Relaxed structures from a DFT study of an adlayer of C2H5 on Al/Rh-terminated RhAl(110)

They can include metastable forms and reference structures, such as a clean host or a free molecule. Learned potentials proposed many of the starting structures, and made any amorphous part.

A slab (Al32C2H5Rh32), relaxed in rev-vdW-DF2 with the first 32 atoms held:
71
Lattice="10.3569 0 0 -3.4523 9.7646 0 0 0 25" pbc="T T F"
Rh 0.863 1.221 6
Al 3.452 1.221 6
Rh 6.042 1.221 6
Al 8.631 1.221 6
Al 0 3.662 6
Rh 2.589 3.662 6
Al 5.178 3.662 6
Rh 7.768 3.662 6
Rh -0.863 6.103 6
Al 1.726 6.103 6
Rh 4.315 6.103 6
Al 6.905 6.103 6
Al -1.726 8.544 6
Rh 0.863 8.544 6
Al 3.452 8.544 6
Rh 6.042 8.544 6
Al 0 0 8.114
Rh 2.589 0 8.114
Al 5.178 0 8.114
Rh 7.768 0 8.114
Rh -0.863 2.441 8.114
Al 1.726 2.441 8.114
Rh 4.315 2.441 8.114
Al 6.905 2.441 8.114
Al -1.726 4.882 8.114
Rh 0.863 4.882 8.114
Al 3.452 4.882 8.114
Rh 6.042 4.882 8.114
Rh -2.589 7.324 8.114
Al 0 7.324 8.114
Rh 2.589 7.324 8.114
Al 5.179 7.324 8.114
Rh 0.864 1.221 10.187
Al 3.454 1.224 10.244
Rh 6.045 1.218 10.185
Al 8.63 1.22 10.248
Rh 2.566 3.678 10.186
Al 5.176 3.659 10.244
Rh 7.769 3.662 10.187
Rh -0.842 6.088 10.187
Rh 4.314 6.102 10.188
Al 6.907 6.105 10.243
Al -1.727 8.542 10.244
Rh 0.863 8.543 10.188
Al 3.453 8.546 10.249
Rh 6.038 8.547 10.184
Al -0.001 3.659 10.275
Al 1.728 6.106 10.275
Rh 4.313 2.442 12.242
Rh -2.588 7.322 12.237
Rh 2.591 0.001 12.251
Rh 7.769 0.001 12.258
Rh 9.486 2.427 12.259
Rh 6.043 4.881 12.251
Rh 2.602 7.337 12.26
Al 5.181 0.009 12.44
Al 1.734 2.446 12.413
Al 6.897 2.437 12.44
Al -1.724 4.886 12.412
Rh 0.863 4.895 12.399
Al 3.455 4.87 12.41
Al -0.006 7.324 12.411
Al 5.186 7.327 12.434
Al 6.906 9.757 12.434
C 0.886 4.95 14.596
H 1.071 3.911 14.905
H 1.774 5.535 14.875
H -1.246 4.901 15.121
H -0.568 6.537 15.066
C -0.335 5.49 15.326
H -0.173 5.459 16.42

A slab (Al32C2H5Rh32), relaxed in rev-vdW-DF2 with the first 32 atoms held:
71
Lattice="10.3569 0 0 -3.4523 9.7646 0 0 0 25" pbc="T T F"
Rh 0.863 1.221 6
Al 3.452 1.221 6
Rh 6.042 1.221 6
Al 8.631 1.221 6
Al 0 3.662 6
Rh 2.589 3.662 6
Al 5.178 3.662 6
Rh 7.768 3.662 6
Rh -0.863 6.103 6
Al 1.726 6.103 6
Rh 4.315 6.103 6
Al 6.905 6.103 6
Al -1.726 8.544 6
Rh 0.863 8.544 6
Al 3.452 8.544 6
Rh 6.042 8.544 6
Al 0 0 8.114
Rh 2.589 0 8.114
Al 5.178 0 8.114
Rh 7.768 0 8.114
Rh -0.863 2.441 8.114
Al 1.726 2.441 8.114
Rh 4.315 2.441 8.114
Al 6.905 2.441 8.114
Al -1.726 4.882 8.114
Rh 0.863 4.882 8.114
Al 3.452 4.882 8.114
Rh 6.042 4.882 8.114
Rh -2.589 7.324 8.114
Al 0 7.324 8.114
Rh 2.589 7.324 8.114
Al 5.179 7.324 8.114
Rh 0.841 1.236 10.187
Al 3.45 1.219 10.243
Rh 6.042 1.222 10.187
Rh 7.79 3.646 10.186
Rh 2.588 3.662 10.188
Al 5.181 3.665 10.244
Rh -0.864 6.102 10.187
Al 1.727 6.105 10.249
Rh 4.312 6.106 10.185
Al 6.902 6.1 10.244
Al -1.725 8.547 10.243
Rh 0.867 8.541 10.184
Al 3.451 8.543 10.249
Rh 6.041 8.545 10.188
Al 8.628 1.218 10.275
Al 0.002 3.665 10.275
Rh 2.588 0.001 12.237
Rh 6.043 4.881 12.242
Rh 4.315 2.443 12.251
Rh 0.871 4.898 12.259
Rh 2.589 7.325 12.258
Rh 7.766 7.324 12.251
Rh 4.304 9.753 12.259
Al 0.003 0.003 12.413
Rh -0.855 2.441 12.398
Al 1.726 2.437 12.412
Al 6.905 2.452 12.411
Al 3.46 4.887 12.441
Al 8.619 4.88 12.41
Al 0 7.332 12.434
Al 5.177 7.315 12.44
Al 1.719 9.763 12.434
C -0.842 2.462 14.596
H 8.508 2.139 14.896
H -0.738 3.518 14.883
H 0.121 0.551 15.106
H 1.236 1.926 15.088
C 0.2 1.63 15.328
H 0.079 1.742 16.422

A slab (Al32C2H5Rh32), relaxed in rev-vdW-DF2 with the first 32 atoms held:
71
Lattice="10.3569 0 0 -3.4523 9.7646 0 0 0 25" pbc="T T F"
Rh 0.863 1.221 6
Al 3.452 1.221 6
Rh 6.042 1.221 6
Al 8.631 1.221 6
Al 0 3.662 6
Rh 2.589 3.662 6
Al 5.178 3.662 6
Rh 7.768 3.662 6
Rh -0.863 6.103 6
Al 1.726 6.103 6
Rh 4.315 6.103 6
Al 6.905 6.103 6
Al -1.726 8.544 6
Rh 0.863 8.544 6
Al 3.452 8.544 6
Rh 6.042 8.544 6
Al 0 0 8.114
Rh 2.589 0 8.114
Al 5.178 0 8.114
Rh 7.768 0 8.114
Rh -0.863 2.441 8.114
Al 1.726 2.441 8.114
Rh 4.315 2.441 8.114
Al 6.905 2.441 8.114
Al -1.726 4.882 8.114
Rh 0.863 4.882 8.114
Al 3.452 4.882 8.114
Rh 6.042 4.882 8.114
Rh -2.589 7.324 8.114
Al 0 7.324 8.114
Rh 2.589 7.324 8.114
Al 5.179 7.324 8.114
Rh 0.886 1.205 10.186
Rh 6.04 1.22 10.188
Al 8.633 1.224 10.244
Al -0.002 3.658 10.244
Rh 2.588 3.661 10.187
Al 5.179 3.663 10.248
Rh 7.764 3.664 10.185
Rh -0.863 6.104 10.188
Al 1.727 6.105 10.243
Rh 4.319 6.1 10.184
Al 6.904 6.101 10.249
Al 3.45 8.542 10.243
Rh 6.043 8.545 10.187
Rh 0.842 8.559 10.187
Al 3.454 1.224 10.275
Al -1.728 8.541 10.275
Rh -0.861 2.44 12.242
Rh 2.588 7.325 12.237
Rh 7.766 0.001 12.251
Rh 4.323 2.455 12.259
Rh 0.861 4.882 12.251
Rh 6.04 4.882 12.258
Rh 7.756 7.31 12.259
Al -0.002 0.012 12.41
Al 1.717 2.437 12.412
Al 6.912 2.445 12.44
Al 3.451 4.89 12.434
Al 8.628 4.873 12.441
Al 0.005 7.324 12.411
Al 5.171 7.32 12.434
Rh -0.861 9.754 12.398
Al 1.725 9.761 12.413
C -0.881 9.719 14.596
H 2.46 1.004 14.9
H -1.806 9.196 14.879
H 0.456 8.035 15.079
H 1.254 9.615 15.113
C 0.301 9.099 15.327
H 0.146 9.155 16.421

A slab (Al32C2H5Rh32), relaxed in rev-vdW-DF2 with the first 32 atoms held:
71
Lattice="10.3569 0 0 -3.4523 9.7646 0 0 0 25" pbc="T T F"
Rh 0.863 1.221 6
Al 3.452 1.221 6
Rh 6.042 1.221 6
Al 8.631 1.221 6
Al 0 3.662 6
Rh 2.589 3.662 6
Al 5.178 3.662 6
Rh 7.768 3.662 6
Rh -0.863 6.103 6
Al 1.726 6.103 6
Rh 4.315 6.103 6
Al 6.905 6.103 6
Al -1.726 8.544 6
Rh 0.863 8.544 6
Al 3.452 8.544 6
Rh 6.042 8.544 6
Al 0 0 8.114
Rh 2.589 0 8.114
Al 5.178 0 8.114
Rh 7.768 0 8.114
Rh -0.863 2.441 8.114
Al 1.726 2.441 8.114
Rh 4.315 2.441 8.114
Al 6.905 2.441 8.114
Al -1.726 4.882 8.114
Rh 0.863 4.882 8.114
Al 3.452 4.882 8.114
Rh 6.042 4.882 8.114
Rh -2.589 7.324 8.114
Al 0 7.324 8.114
Rh 2.589 7.324 8.114
Al 5.179 7.324 8.114
Rh 0.841 1.235 10.187
Al 3.45 1.219 10.244
Rh 6.042 1.222 10.187
Rh 7.79 3.645 10.186
Rh 2.588 3.661 10.188
Al 5.181 3.665 10.244
Rh -0.864 6.101 10.188
Al 1.728 6.105 10.25
Rh 4.312 6.106 10.185
Al 6.902 6.099 10.244
Al -1.725 8.547 10.243
Rh 0.867 8.541 10.184
Al 3.451 8.543 10.248
Rh 6.041 8.545 10.188
Al 8.628 1.218 10.275
Al 0.002 3.665 10.274
Rh 2.587 0.001 12.238
Rh 6.043 4.88 12.241
Rh 4.316 2.443 12.251
Rh 0.872 4.898 12.259
Rh 2.589 7.326 12.258
Rh 7.766 7.324 12.251
Rh 4.305 9.752 12.259
Al 0.003 0.003 12.412
Rh -0.85 2.445 12.398
Al 1.728 2.435 12.412
Al 6.907 2.45 12.412
Al 3.46 4.888 12.44
Al 8.618 4.88 12.41
Al 0.001 7.332 12.434
Al 5.177 7.315 12.44
Al 1.719 9.763 12.434
C -0.826 2.503 14.595
H 8.482 2.375 14.899
H -0.53 3.526 14.872
H 10.105 0.454 15.134
H 1.116 1.58 15.076
C 0.047 1.498 15.334
H -0.035 1.651 16.426

A slab (Al32C2H5Rh32), relaxed in rev-vdW-DF2 with the first 32 atoms held:
71
Lattice="10.3569 0 0 -3.4523 9.7646 0 0 0 25" pbc="T T F"
Rh 0.863 1.221 6
Al 3.452 1.221 6
Rh 6.042 1.221 6
Al 8.631 1.221 6
Al 0 3.662 6
Rh 2.589 3.662 6
Al 5.178 3.662 6
Rh 7.768 3.662 6
Rh -0.863 6.103 6
Al 1.726 6.103 6
Rh 4.315 6.103 6
Al 6.905 6.103 6
Al -1.726 8.544 6
Rh 0.863 8.544 6
Al 3.452 8.544 6
Rh 6.042 8.544 6
Al 0 0 8.114
Rh 2.589 0 8.114
Al 5.178 0 8.114
Rh 7.768 0 8.114
Rh -0.863 2.441 8.114
Al 1.726 2.441 8.114
Rh 4.315 2.441 8.114
Al 6.905 2.441 8.114
Al -1.726 4.882 8.114
Rh 0.863 4.882 8.114
Al 3.452 4.882 8.114
Rh 6.042 4.882 8.114
Rh -2.589 7.324 8.114
Al 0 7.324 8.114
Rh 2.589 7.324 8.114
Al 5.179 7.324 8.114
Rh 0.863 1.22 10.188
Al 3.455 1.224 10.244
Rh 6.063 1.206 10.185
Al 0.001 3.663 10.248
Rh 2.585 3.665 10.184
Al 5.177 3.659 10.245
Rh 7.767 3.661 10.188
Rh -0.86 6.101 10.184
Al 1.726 6.101 10.25
Rh 4.317 6.104 10.189
Al 6.905 6.105 10.245
Al -1.728 8.541 10.244
Rh 0.864 8.545 10.187
Rh 6.02 8.56 10.186
Al 8.632 1.223 10.275
Al 3.451 8.54 10.274
Rh 4.321 2.439 12.24
Rh -2.589 7.324 12.242
Rh 2.59 0.001 12.25
Rh -0.851 2.453 12.257
Rh 0.862 4.881 12.257
Rh 6.043 4.879 12.253
Rh 2.58 7.309 12.259
Al 5.178 0.012 12.409
Al 1.739 2.446 12.437
Al 6.901 2.432 12.418
Al -1.725 4.889 12.435
Al 3.452 4.873 12.439
Al -0.005 7.32 12.436
Al 5.191 7.323 12.419
Rh 4.317 9.75 12.396
Al 6.904 9.753 12.41
C 4.196 9.742 14.592
H 6.953 0.781 14.876
H 3.71 8.797 14.876
H 9.432 1.12 15.149
H 6.247 9.127 15.088
C 8.963 0.144 15.346
H 8.793 0.069 16.436

A slab (Al32C6H15Rh32), relaxed in rev-vdW-DF2 with the first 32 atoms held:
85
Lattice="10.3569 0 0 -3.4523 9.7646 0 0 0 25" pbc="T T F"
Rh 0.863 1.221 6
Al 3.452 1.221 6
Rh 6.042 1.221 6
Al 8.631 1.221 6
Al 0 3.662 6
Rh 2.589 3.662 6
Al 5.178 3.662 6
Rh 7.768 3.662 6
Rh -0.863 6.103 6
Al 1.726 6.103 6
Rh 4.315 6.103 6
Al 6.905 6.103 6
Al -1.726 8.544 6
Rh 0.863 8.544 6
Al 3.452 8.544 6
Rh 6.042 8.544 6
Al 0 0 8.114
Rh 2.589 0 8.114
Al 5.178 0 8.114
Rh 7.768 0 8.114
Rh -0.863 2.441 8.114
Al 1.726 2.441 8.114
Rh 4.315 2.441 8.114
Al 6.905 2.441 8.114
Al -1.726 4.882 8.114
Rh 0.863 4.882 8.114
Al 3.452 4.882 8.114
Rh 6.042 4.882 8.114
Rh -2.589 7.324 8.114
Al 0 7.324 8.114
Rh 2.589 7.324 8.114
Al 5.179 7.324 8.114
Rh 0.882 1.207 10.188
Rh 6.064 1.204 10.181
Rh 2.564 3.678 10.182
Al 5.175 3.658 10.243
Rh 7.766 3.662 10.187
Rh -0.841 6.087 10.179
Rh 4.316 6.101 10.187
Al 6.906 6.106 10.239
Rh 0.845 8.557 10.187
Rh 6.018 8.561 10.181
Al 3.456 1.227 10.268
Al 8.633 1.224 10.269
Al -0.001 3.662 10.274
Al 1.728 6.106 10.269
Al -1.729 8.539 10.271
Al 3.453 8.543 10.273
Rh 4.328 2.458 12.236
Rh 7.75 7.301 12.232
Rh -0.855 2.44 12.255
Rh 6.044 4.883 12.255
Rh 2.582 7.331 12.253
Rh 2.596 0.006 12.403
Al 5.184 0.014 12.381
Rh 7.779 0.014 12.399
Al 1.737 2.448 12.388
Al 6.897 2.445 12.415
Al -1.722 4.886 12.421
Rh 0.879 4.897 12.399
Al 3.459 4.874 12.419
Al -0.022 7.322 12.378
Al 5.178 7.325 12.417
Al -3.447 9.752 12.38
C 2.601 0.043 14.598
C 7.77 0.104 14.593
C 0.861 5.044 14.592
H 3.03 1.01 14.898
H 8.247 1.051 14.886
H -0.104 5.487 14.885
H 1.632 5.775 14.875
H -0.131 9.037 14.911
H 4.999 9.067 14.916
H 0.501 0.551 15.004
H 5.7 0.73 14.996
H 0.275 3.006 15.136
H 2.036 3.26 15.101
H -2.592 8.572 15.08
H 2.513 8.735 15.094
C 1.071 3.736 15.35
C -2.186 9.573 15.297
C 2.973 9.716 15.297
H 6.544 0.042 16.394
H 1.077 3.914 16.442
H -2.074 9.66 16.395

A slab (Al32C6H15Rh32), relaxed in rev-vdW-DF2 with the first 32 atoms held:
85
Lattice="10.3569 0 0 -3.4523 9.7646 0 0 0 25" pbc="T T F"
Rh 0.863 1.221 6
Al 3.452 1.221 6
Rh 6.042 1.221 6
Al 8.631 1.221 6
Al 0 3.662 6
Rh 2.589 3.662 6
Al 5.178 3.662 6
Rh 7.768 3.662 6
Rh -0.863 6.103 6
Al 1.726 6.103 6
Rh 4.315 6.103 6
Al 6.905 6.103 6
Al -1.726 8.544 6
Rh 0.863 8.544 6
Al 3.452 8.544 6
Rh 6.042 8.544 6
Al 0 0 8.114
Rh 2.589 0 8.114
Al 5.178 0 8.114
Rh 7.768 0 8.114
Rh -0.863 2.441 8.114
Al 1.726 2.441 8.114
Rh 4.315 2.441 8.114
Al 6.905 2.441 8.114
Al -1.726 4.882 8.114
Rh 0.863 4.882 8.114
Al 3.452 4.882 8.114
Rh 6.042 4.882 8.114
Rh -2.589 7.324 8.114
Al 0 7.324 8.114
Rh 2.589 7.324 8.114
Al 5.179 7.324 8.114
Rh 0.839 1.236 10.18
Al 3.448 1.216 10.238
Rh 6.04 1.221 10.184
Rh 7.792 3.645 10.181
Rh 2.589 3.661 10.185
Al 5.182 3.666 10.239
Rh -0.883 6.117 10.19
Rh 4.293 6.12 10.181
Rh 0.884 8.527 10.18
Rh 6.061 8.53 10.191
Al 8.632 1.219 10.272
Al 0.001 3.665 10.271
Al 1.725 6.103 10.273
Al 6.903 6.099 10.272
Al -1.722 8.549 10.271
Al 3.455 8.545 10.27
Rh 2.605 0.018 12.233
Rh 4.316 2.439 12.249
Rh 6.031 4.863 12.237
Rh 7.771 0 12.251
Rh 0.862 4.886 12.255
Al 0.013 0.01 12.383
Al 5.168 0.001 12.408
Al 1.733 2.43 12.409
Al 6.904 2.446 12.406
Rh -0.86 2.456 12.402
Al 3.461 4.883 12.407
Al 8.618 4.879 12.392
Rh -2.585 7.329 12.41
Al 0.012 7.335 12.385
Rh 2.61 7.329 12.398
Al 5.184 7.306 12.394
C -0.708 2.45 14.597
C 7.728 7.4 14.603
C 2.476 7.513 14.587
H 1.519 7.995 14.847
H 0.047 1.697 14.875
H -0.287 3.422 14.891
H 7.896 6.362 14.927
H -1.748 7.986 14.903
H 3.262 8.222 14.887
H 6.259 8.992 15.006
H 7.931 1.194 15.133
H 7.577 2.934 15.143
H 1.812 5.494 15.126
H 5.582 7.353 15.067
H 3.573 5.701 15.174
C 6.485 7.949 15.292
C 8.357 2.184 15.364
C 2.613 6.21 15.37
H 6.609 7.936 16.392
H 8.539 2.223 16.455
H 2.568 6.406 16.458

A slab (Al32C6H15Rh32), relaxed in rev-vdW-DF2 with the first 32 atoms held:
85
Lattice="10.3569 0 0 -3.4523 9.7646 0 0 0 25" pbc="T T F"
Rh 0.863 1.221 6
Al 3.452 1.221 6
Rh 6.042 1.221 6
Al 8.631 1.221 6
Al 0 3.662 6
Rh 2.589 3.662 6
Al 5.178 3.662 6
Rh 7.768 3.662 6
Rh -0.863 6.103 6
Al 1.726 6.103 6
Rh 4.315 6.103 6
Al 6.905 6.103 6
Al -1.726 8.544 6
Rh 0.863 8.544 6
Al 3.452 8.544 6
Rh 6.042 8.544 6
Al 0 0 8.114
Rh 2.589 0 8.114
Al 5.178 0 8.114
Rh 7.768 0 8.114
Rh -0.863 2.441 8.114
Al 1.726 2.441 8.114
Rh 4.315 2.441 8.114
Al 6.905 2.441 8.114
Al -1.726 4.882 8.114
Rh 0.863 4.882 8.114
Al 3.452 4.882 8.114
Rh 6.042 4.882 8.114
Rh -2.589 7.324 8.114
Al 0 7.324 8.114
Rh 2.589 7.324 8.114
Al 5.179 7.324 8.114
Rh 0.839 1.236 10.18
Al 3.449 1.216 10.24
Rh 6.04 1.221 10.187
Rh 7.791 3.646 10.18
Rh 2.589 3.661 10.186
Al 5.179 3.666 10.24
Rh -0.882 6.117 10.189
Rh 4.291 6.12 10.181
Rh 0.886 8.527 10.181
Rh 6.061 8.532 10.189
Al 8.631 1.22 10.272
Al 0.002 3.666 10.271
Al 1.726 6.103 10.274
Al 6.901 6.098 10.27
Al -1.723 8.548 10.271
Al 3.455 8.547 10.271
Rh 2.596 0.019 12.235
Rh 6.023 4.862 12.233
Rh 7.773 0.004 12.254
Rh 4.314 2.439 12.252
Rh 0.858 4.894 12.254
Al 0.009 0.009 12.387
Al 5.167 0.003 12.416
Al 1.732 2.438 12.408
Al 6.904 2.45 12.408
Rh -0.855 2.46 12.401
Al 3.452 4.885 12.419
Al 8.615 4.876 12.385
Al -0.002 7.343 12.386
Rh 2.599 7.343 12.403
Al 5.179 7.312 12.379
Rh 7.754 7.308 12.407
C -0.739 2.526 14.597
C 7.642 7.238 14.599
C 2.63 7.443 14.598
H 0.042 1.81 14.89
H -0.361 3.521 14.876
H 6.964 6.416 14.868
H 3.299 6.63 14.919
H -1.708 6.937 14.925
H 3.129 8.382 14.88
H 0.579 8.111 15.025
H 6.234 8.877 15.006
H 7.953 1.209 15.146
H 7.522 2.932 15.121
H 0.811 6.347 15.128
H -2.405 9.336 15.136
C 1.292 7.32 15.322
C 7.233 8.52 15.317
C 8.332 2.221 15.36
H 1.428 7.411 16.416
H 7.184 8.358 16.411
H 8.506 2.289 16.451

A slab (Al32C6H15Rh32), relaxed in rev-vdW-DF2 with the first 32 atoms held:
85
Lattice="10.3569 0 0 -3.4523 9.7646 0 0 0 25" pbc="T T F"
Rh 0.863 1.221 6
Al 3.452 1.221 6
Rh 6.042 1.221 6
Al 8.631 1.221 6
Al 0 3.662 6
Rh 2.589 3.662 6
Al 5.178 3.662 6
Rh 7.768 3.662 6
Rh -0.863 6.103 6
Al 1.726 6.103 6
Rh 4.315 6.103 6
Al 6.905 6.103 6
Al -1.726 8.544 6
Rh 0.863 8.544 6
Al 3.452 8.544 6
Rh 6.042 8.544 6
Al 0 0 8.114
Rh 2.589 0 8.114
Al 5.178 0 8.114
Rh 7.768 0 8.114
Rh -0.863 2.441 8.114
Al 1.726 2.441 8.114
Rh 4.315 2.441 8.114
Al 6.905 2.441 8.114
Al -1.726 4.882 8.114
Rh 0.863 4.882 8.114
Al 3.452 4.882 8.114
Rh 6.042 4.882 8.114
Rh -2.589 7.324 8.114
Al 0 7.324 8.114
Rh 2.589 7.324 8.114
Al 5.179 7.324 8.114
Rh 0.864 1.222 10.188
Al 3.459 1.231 10.242
Rh 6.069 1.2 10.18
Rh 2.561 3.682 10.181
Al 5.171 3.651 10.241
Rh 7.768 3.659 10.191
Rh -0.867 6.107 10.184
Rh 4.315 6.102 10.191
Rh 0.865 8.544 10.19
Rh 6.043 8.542 10.184
Al 8.633 1.218 10.267
Al -0.001 3.665 10.27
Al 1.723 6.104 10.268
Al 6.904 6.102 10.266
Al -1.725 8.546 10.265
Al 3.456 8.543 10.271
Rh 4.313 2.443 12.233
Rh 2.603 0.017 12.252
Rh 9.493 2.439 12.258
Rh 6.028 4.86 12.251
Rh 2.589 7.322 12.261
Al 5.191 0.032 12.418
Rh 7.787 0.005 12.386
Al 6.875 2.419 12.422
Al 1.749 2.462 12.424
Al -1.724 4.906 12.376
Rh 0.848 4.896 12.384
Al 3.439 4.854 12.418
Rh -2.588 7.332 12.377
Al -0.013 7.317 12.381
Al 5.191 7.339 12.379
Al 6.905 9.751 12.375
C 7.892 0.067 14.583
C 0.855 4.931 14.585
C -2.561 7.418 14.576
H 7.989 1.121 14.884
H 1.809 4.481 14.898
H 0.902 5.982 14.908
H -1.583 7.021 14.886
H -2.554 8.477 14.874
H 5.387 9.354 14.878
H -0.376 3.158 14.997
H 6.638 5.605 15.033
H -1.277 4.682 15.076
H 5.685 7.093 15.1
H 3.143 8.121 15.058
H 2.323 9.692 15.146
C -0.298 4.218 15.29
C 6.683 6.672 15.307
C 3.282 9.179 15.335
H -0.162 4.254 16.388
H 6.835 6.734 16.402
H 3.459 9.222 16.427

A slab (Al32C8H20Rh32), relaxed in rev-vdW-DF2 with the first 32 atoms held:
92
Lattice="10.3569 0 0 -3.4523 9.7646 0 0 0 25" pbc="T T F"
Rh 0.863 1.221 6
Al 3.452 1.221 6
Rh 6.042 1.221 6
Al 8.631 1.221 6
Al 0 3.662 6
Rh 2.589 3.662 6
Al 5.178 3.662 6
Rh 7.768 3.662 6
Rh -0.863 6.103 6
Al 1.726 6.103 6
Rh 4.315 6.103 6
Al 6.905 6.103 6
Al -1.726 8.544 6
Rh 0.863 8.544 6
Al 3.452 8.544 6
Rh 6.042 8.544 6
Al 0 0 8.114
Rh 2.589 0 8.114
Al 5.178 0 8.114
Rh 7.768 0 8.114
Rh -0.863 2.441 8.114
Al 1.726 2.441 8.114
Rh 4.315 2.441 8.114
Al 6.905 2.441 8.114
Al -1.726 4.882 8.114
Rh 0.863 4.882 8.114
Al 3.452 4.882 8.114
Rh 6.042 4.882 8.114
Rh -2.589 7.324 8.114
Al 0 7.324 8.114
Rh 2.589 7.324 8.114
Al 5.179 7.324 8.114
Rh 0.841 1.236 10.182
Rh 6.02 1.237 10.182
Rh 2.61 3.648 10.182
Rh 7.788 3.647 10.182
Rh -0.885 6.119 10.182
Rh 4.293 6.118 10.182
Rh 0.883 8.529 10.182
Rh 6.063 8.53 10.182
Al 3.449 1.215 10.268
Al 8.63 1.219 10.27
Al 0.004 3.667 10.268
Al 5.179 3.663 10.27
Al 1.725 6.102 10.27
Al 6.901 6.098 10.268
Al -1.725 8.545 10.27
Al 3.456 8.55 10.268
Rh 7.77 0.009 12.245
Rh 0.866 4.892 12.245
Rh 6.034 4.877 12.245
Rh -0.871 9.759 12.245
Al 1.731 2.444 12.377
Rh 4.306 2.419 12.406
Al 6.905 2.445 12.383
Rh -0.845 2.457 12.406
Al 3.449 4.881 12.383
Al 8.63 4.877 12.377
Al 0 7.327 12.383
Rh 2.607 7.34 12.406
Al 5.183 7.326 12.376
Rh 7.759 7.301 12.406
Al 1.725 9.76 12.377
Al 6.902 9.763 12.383
C 4.154 2.377 14.598
C -0.856 2.614 14.598
C 7.604 7.259 14.598
C 2.597 7.497 14.598
H 3.443 1.583 14.873
H -0.201 1.796 14.933
H 5.145 2.037 14.934
H -0.349 3.551 14.874
H 6.902 6.458 14.873
H 3.249 6.676 14.934
H -1.758 6.93 14.934
H 3.107 8.432 14.874
H 7.45 3.307 14.992
H 2.808 4.072 14.991
H 0.549 8.199 14.992
H 6.241 8.942 14.99
H 7.668 1.544 15.133
H 4.54 4.463 15.134
H 0.759 6.435 15.133
H -2.387 9.35 15.133
C 8.156 2.517 15.312
C 3.79 3.675 15.312
C 1.251 7.405 15.312
C 7.227 8.555 15.311
H 8.28 2.629 16.406
H 3.725 3.52 16.406
H 1.376 7.517 16.406
H 7.163 8.399 16.405

A slab (Al32C8H20Rh32), relaxed in rev-vdW-DF2 with the first 32 atoms held:
92
Lattice="10.3569 0 0 -3.4523 9.7646 0 0 0 25" pbc="T T F"
Rh 0.863 1.221 6
Al 3.452 1.221 6
Rh 6.042 1.221 6
Al 8.631 1.221 6
Al 0 3.662 6
Rh 2.589 3.662 6
Al 5.178 3.662 6
Rh 7.768 3.662 6
Rh -0.863 6.103 6
Al 1.726 6.103 6
Rh 4.315 6.103 6
Al 6.905 6.103 6
Al -1.726 8.544 6
Rh 0.863 8.544 6
Al 3.452 8.544 6
Rh 6.042 8.544 6
Al 0 0 8.114
Rh 2.589 0 8.114
Al 5.178 0 8.114
Rh 7.768 0 8.114
Rh -0.863 2.441 8.114
Al 1.726 2.441 8.114
Rh 4.315 2.441 8.114
Al 6.905 2.441 8.114
Al -1.726 4.882 8.114
Rh 0.863 4.882 8.114
Al 3.452 4.882 8.114
Rh 6.042 4.882 8.114
Rh -2.589 7.324 8.114
Al 0 7.324 8.114
Rh 2.589 7.324 8.114
Al 5.179 7.324 8.114
Rh 0.865 1.22 10.189
Rh 6.039 1.223 10.186
Rh 2.587 3.664 10.185
Rh 7.77 3.661 10.189
Rh -0.866 6.105 10.186
Rh 4.317 6.102 10.189
Rh 0.865 8.543 10.189
Rh 6.039 8.546 10.186
Al 3.454 1.224 10.265
Al 8.629 1.218 10.262
Al 0.002 3.665 10.265
Al 5.176 3.659 10.262
Al 1.724 6.1 10.262
Al 6.906 6.106 10.265
Al -1.728 8.542 10.262
Al 3.454 8.547 10.265
Rh 9.494 2.436 12.255
Rh 6.042 4.878 12.255
Rh 2.59 7.319 12.255
Rh -0.863 9.76 12.255
Al 5.194 0.025 12.377
Rh 7.772 0.006 12.38
Rh 4.319 2.447 12.38
Al 6.891 2.421 12.377
Al 1.741 2.466 12.377
Al -1.711 4.907 12.377
Rh 0.867 4.888 12.38
Al 3.439 4.862 12.377
Rh -2.585 7.329 12.38
Al -0.014 7.303 12.377
Al 5.194 7.349 12.377
Al 6.891 9.744 12.377
C 7.764 0.099 14.581
C 4.31 2.538 14.581
C 0.862 4.98 14.58
C -2.594 7.422 14.581
H 7.773 1.157 14.887
H 5.281 2.134 14.905
H 4.318 3.595 14.888
H 1.832 4.574 14.904
H 0.872 6.037 14.887
H -1.623 7.017 14.905
H -2.584 8.479 14.887
H 5.282 9.459 14.905
H 3.132 0.733 15.016
H -0.319 3.177 15.017
H 6.583 5.618 15.018
H 3.133 8.06 15.019
H 2.19 2.231 15.083
H -1.258 4.676 15.084
H 5.643 7.117 15.083
H 2.192 9.558 15.083
C 3.183 1.798 15.299
C -0.267 4.242 15.299
C 6.635 6.683 15.299
C 3.184 9.125 15.3
H 3.322 1.85 16.396
H -0.127 4.294 16.397
H 6.774 6.736 16.397
H 3.323 9.179 16.397
